Relaxed crystal structures

(C5H6N5)2Cl2·H2O (P2/c), relaxed in HSE06+D3:
{"group": "P2/c", "cell": {"a": 8.784, "b": 4.793, "c": 19.549, "beta": 115.25}, "sites": [["C", "4g", 0.1127, 0.1123, 0.4348], ["C", "4g", 0.2057, 0.1277, 0.5135], ["C", "4g", 0.3024, 0.2553, 0.9399], ["C", "4g", 0.3155, 0.2184, 0.631], ["C", "4g", 0.3402, 0.0547, 0.0471], ["H", "4g", 0.0611, 0.4159, 0.0801], ["H", "4g", 0.0843, 0.2464, 0.1625], ["H", "4g", 0.0911, 0.3697, 0.7536], ["H", "4g", 0.1049, 0.117, 0.8437], ["H", "4g", 0.3424, 0.3112, 0.6854], ["H", "4g", 0.3319, 0.4035, 0.9053], ["H", "4g", 0.4904, 0.0939, 0.3373], ["O", "2e", 0, 0.7568, 0.25], ["N", "4g", 0.0163, 0.2704, 0.1055], ["N", "4g", 0.1688, 0.0864, 0.9015], ["N", "4g", 0.1918, 0.2969, 0.567], ["N", "4g", 0.3925, 0.2487, 0.0124], ["N", "4g", 0.4079, 0.0072, 0.6219], ["Cl", "4g", 0.2838, 0.3452, 0.2744]]}

NaC6O3N3H15Br (P31c), relaxed in HSE06+D3:
{"group": "P31c", "cell": {"a": 7.995, "c": 8.792}, "sites": [["Na", "2b", "1/3", "2/3", -0.0024], ["C", "6c", 0.1401, 0.5012, 0.4002], ["C", "6c", 0.1643, 0.6938, 0.3497], ["O", "6c", 0.1332, 0.6908, 0.191], ["N", "6c", 0.0503, 0.3952, 0.8584], ["H", "6c", 0.0585, 0.2762, 0.8861], ["H", "6c", 0.0625, 0.4068, 0.7437], ["H", "6c", 0.0543, 0.7128, 0.4084], ["H", "6c", 0.0925, 0.7841, 0.1681], ["H", "6c", 0.1468, 0.5076, 0.5245], ["Br", "2a", 0, 0, 0.0979]]}

(CH9N6)(C2H3O2N6) (P-1), relaxed in HSE06+D3:
{"group": "P-1", "cell": {"a": 6.857, "b": 7.955, "c": 10.355, "alpha": 101.59, "beta": 103.16, "gamma": 102.26}, "sites": [["C", "2i", 0.0334, 0.4952, 0.1863], ["C", "2i", 0.1805, 0.7292, 0.5143], ["C", "2i", 0.2688, 0.0423, 0.6639], ["H", "2i", 0.0157, 0.674, 0.4603], ["H", "2i", 0.0583, 0.7472, 0.7781], ["H", "2i", 0.1744, 0.3699, 0.8689], ["H", "2i", 0.2048, 0.8005, 0.0671], ["H", "2i", 0.216, 0.6933, 0.6112], ["H", "2i", 0.2139, 0.8726, 0.2308], ["H", "2i", 0.2582, 0.2223, 0.1651], ["H", "2i", 0.2743, 0.6803, 0.4517], ["H", "2i", 0.3033, 0.2914, 0.3342], ["H", "2i", 0.3337, 0.6015, 0.1951], ["H", "2i", 0.3687, 0.4994, 0.7431], ["H", "2i", 0.428, 0.6527, 0.8888], ["O", "2i", 0.2652, 0.03, 0.9896], ["O", "2i", 0.4027, 0.2481, 0.9161], ["N", "2i", 0.0666, 0.353, 0.2267], ["N", "2i", 0.1478, 0.771, 0.1442], ["N", "2i", 0.1546, 0.4795, 0.838], ["N", "2i", 0.1874, 0.6149, 0.1695], ["N", "2i", 0.2349, 0.9209, 0.5437], ["N", "2i", 0.2331, 0.9805, 0.7716], ["N", "2i", 0.2632, 0.3245, 0.2439], ["N", "2i", 0.2657, 0.0063, 0.4492], ["N", "2i", 0.3028, 0.0903, 0.8943], ["N", "2i", 0.3119, 0.5842, 0.8018], ["N", "2i", 0.3175, 0.1733, 0.5085], ["N", "2i", 0.3226, 0.203, 0.6414]]}

C3H8ON2F (P1), relaxed in HSE06+D3:
{"group": "P1", "cell": {"a": 5.154, "b": 9.161, "c": 10.483, "alpha": 90.63, "beta": 102.91, "gamma": 93.96}, "sites": [["C", "1a", 0, 0, 0], ["C", "1a", 0.0066, 0.0092, 0.857], ["C", "1a", 0.0923, 0.6226, 0.468], ["C", "1a", 0.107, 0.5076, 0.2556], ["C", "1a", 0.1209, 0.4998, 0.6856], ["C", "1a", 0.1881, 0.6383, 0.6157], ["C", "1a", 0.2065, 0.4105, 0.0567], ["C", "1a", 0.2193, 0.5079, 0.4018], ["C", "1a", 0.288, 0.9175, 0.1995], ["C", "1a", 0.7691, 0.0858, 0.7832], ["C", "1a", 0.7977, 0.1347, 0.6489], ["C", "1a", 0.8547, 0.0086, 0.564], ["H", "1a", 0.0146, 0.1108, 0.0411], ["H", "1a", 0.0055, 0.0523, 0.2305], ["H", "1a", 0.0864, 0.7267, 0.6487], ["H", "1a", 0.1175, 0.6197, 0.2221], ["H", "1a", 0.1232, 0.7296, 0.4268], ["H", "1a", 0.1923, 0.0688, 0.8481], ["H", "1a", 0.1796, 0.3997, 0.4388], ["H", "1a", 0.1876, 0.9777, 0.3696], ["H", "1a", 0.3212, 0.8659, 0.0153], ["H", "1a", 0.3435, 0.3466, 0.9003], ["H", "1a", 0.4084, 0.3674, 0.2411], ["H", "1a", 0.4358, 0.5305, 0.4217], ["H", "1a", 0.3835, 0.1263, 0.5723], ["H", "1a", 0.5064, 0.2795, 0.0514], ["H", "1a", 0.5072, 0.7196, 0.7547], ["H", "1a", 0.5353, 0.7664, 0.6036], ["H", "1a", 0.5176, 0.2891, 0.6365], ["H", "1a", 0.5693, 0.8566, 0.3542], ["H", "1a", 0.5973, 0.5958, 0.6582], ["H", "1a", 0.5701, 0.236, 0.4912], ["H", "1a", 0.5803, 0.7132, 0.9883], ["H", "1a", 0.5807, 0.7802, 0.2011], ["H", "1a", 0.5871, 0.014, 0.7737], ["H", "1a", 0.7047, 0.2236, 0.2685], ["H", "1a", 0.7447, 0.1836, 0.839], ["H", "1a", 0.8099, 0.9466, 0.01], ["H", "1a", 0.8767, 0.5971, 0.4475], ["H", "1a", 0.8974, 0.544, 0.0278], ["H", "1a", 0.8969, 0.4679, 0.2346], ["H", "1a", 0.9589, 0.22, 0.6594], ["H", "1a", 0.9649, 0.47, 0.8862], ["H", "1a", 1.0078, 0.8996, 0.8153], ["O", "1a", 0.0833, 0.0077, 0.5436], ["O", "1a", 0.3011, 0.4154, 0.7234], ["O", "1a", 0.6656, 0.9135, 0.5233], ["O", "1a", 0.886, 0.4821, 0.6998], ["N", "1a", 0.0084, 0.4794, 0.9855], ["N", "1a", 0.1579, 0.9915, 0.2719], ["N", "1a", 0.2195, 0.9218, 0.07], ["N", "1a", 0.2541, 0.4185, 0.1863], ["N", "1a", 0.3524, 0.33, 0.9969], ["N", "1a", 0.4767, 0.6817, 0.658], ["N", "1a", 0.484, 0.837, 0.2574], ["N", "1a", 0.5496, 0.2002, 0.5829], ["F", "1a", 0.4632, 0.7734, 0.8943], ["F", "1a", 0.6561, 0.2898, 0.361], ["F", "1a", 0.6815, 0.6678, 0.0775], ["F", "1a", 0.7353, 0.1752, 0.1818]]}

C3H8ON2F (P21/c), relaxed in HSE06+D3:
{"group": "P2_1/c", "cell": {"a": 11.886, "b": 4.878, "c": 8.611, "beta": 91.39}, "sites": [["C", "4e", 0.0508, 0.0301, 0.0539], ["C", "4e", 0.1908, 0.8171, 0.2237], ["C", "4e", 0.3001, 0.7909, 0.1369], ["O", "4e", 0.0857, 0.2643, 0.0738], ["N", "4e", 0.0944, 0.8089, 0.1197], ["N", "4e", 0.3962, 0.7878, 0.2476], ["H", "4e", 0.0637, 0.6218, 0.0882], ["H", "4e", 0.1898, 0.0087, 0.2889], ["H", "4e", 0.1837, 0.6469, 0.3048], ["H", "4e", 0.3109, -0.0367, 0.0581], ["H", "4e", 0.3007, 0.5998, 0.0713], ["H", "4e", 0.473, 0.7862, 0.1884], ["H", "4e", 0.3962, -0.0329, 0.3145], ["H", "4e", 0.395, 0.6099, 0.3146], ["F", "4e", 0.4055, 0.2832, 0.3781]]}

C6H5ON2Cl (P21/c), relaxed in HSE06+D3:
{"group": "P2_1/c", "cell": {"a": 6.804, "b": 13.476, "c": 9.636, "beta": 132.08}, "sites": [["C", "4e", 0.0046, 0.122, 0.1817], ["C", "4e", 0.0504, 0.5218, 0.3328], ["C", "4e", 0.1427, 0.5451, 0.7191], ["C", "4e", 0.2489, 0.1524, 0.2466], ["C", "4e", 0.3167, 0.2395, 0.7719], ["C", "4e", 0.4285, 0.0782, 0.2968], ["H", "4e", 0.1074, 0.6241, 0.7093], ["H", "4e", 0.1422, 0.6765, 0.3581], ["H", "4e", 0.2373, 0.4951, 0.382], ["H", "4e", 0.3364, 0.2445, 0.5689], ["H", "4e", 0.4128, 0.13, 0.6798], ["O", "4e", 0.3368, 0.1918, 0.8902], ["N", "4e", 0.3478, 0.2014, 0.6609], ["N", "4e", 0.379, 0.5172, 0.7837], ["Cl", "4e", 0.2572, 0.6095, 0.11]]}

C6ON4 (P21/c), relaxed in HSE06+D3:
{"group": "P2_1/c", "cell": {"a": 9.643, "b": 6.082, "c": 12.069, "beta": 110.73}, "sites": [["C", "4e", 0.0829, 0.1752, 0.3564], ["C", "4e", 0.2164, 0.0454, 0.3847], ["C", "4e", 0.2207, 0.6585, 0.9471], ["C", "4e", 0.2406, 0.1969, 0.1976], ["C", "4e", 0.2985, 0.0557, 0.2998], ["C", "4e", 0.3769, 0.6384, 0.7859], ["O", "4e", 0.3509, 0.16, 0.4112], ["N", "4e", 0.0234, 0.7219, 0.6734], ["N", "4e", 0.1916, 0.1883, 0.6181], ["N", "4e", 0.2279, 0.6756, 0.4937], ["N", "4e", 0.4382, 0.705, 0.2776]]}
